Relaxed structures from a DFT study of the gas-phase reaction MoH2Cp2 + cyclo[OSiH2OSiH2OSiH2] → MoH(OSiH2OSiH2OSiH3)Cp2; second reactant: a molecular model of a siloxane ring of three Si, surface modeled: silica

They can include metastable forms and fragments. Learned potentials proposed many of the starting structures.

A free molecule (10 C, 18 H, 1 Mo, 3 O and 3 Si atoms, singlet), relaxed in ωB97X-D3(BJ):
35
pbc="F F F"
Mo 0.803 0.755 0.217
C -0.16 0.667 2.314
H -0.266 -0.246 2.897
C 0.973 1.555 2.292
H 1.865 1.451 2.904
C 0.691 2.643 1.408
H 1.317 3.512 1.215
C -0.631 2.425 0.895
H -1.16 3.066 0.194
C -1.139 1.235 1.471
H -2.083 0.764 1.204
C 2.9 0.197 0.72
H 3.348 0.361 1.696
C 2.93 1.116 -0.376
H 3.388 2.102 -0.393
C 2.327 0.448 -1.492
H 2.192 0.859 -2.49
C 1.946 -0.85 -1.076
H 1.381 -1.558 -1.679
C 2.266 -1.021 0.289
H 2.106 -1.922 0.878
H 0.456 1.757 -1.064
O -0.705 -0.355 -0.677
Si -1.35 0.233 -2.03
H -1.948 1.588 -1.861
H -0.406 0.258 -3.181
O -2.59 -0.786 -2.446
Si -3.409 -1.708 -1.379
H -3.926 -0.852 -0.275
H -4.521 -2.366 -2.099
O -2.483 -2.884 -0.726
Si -1.292 -3.033 0.39
H 0.053 -3.038 -0.229
H -1.485 -4.365 1.027
H -1.385 -2.012 1.461
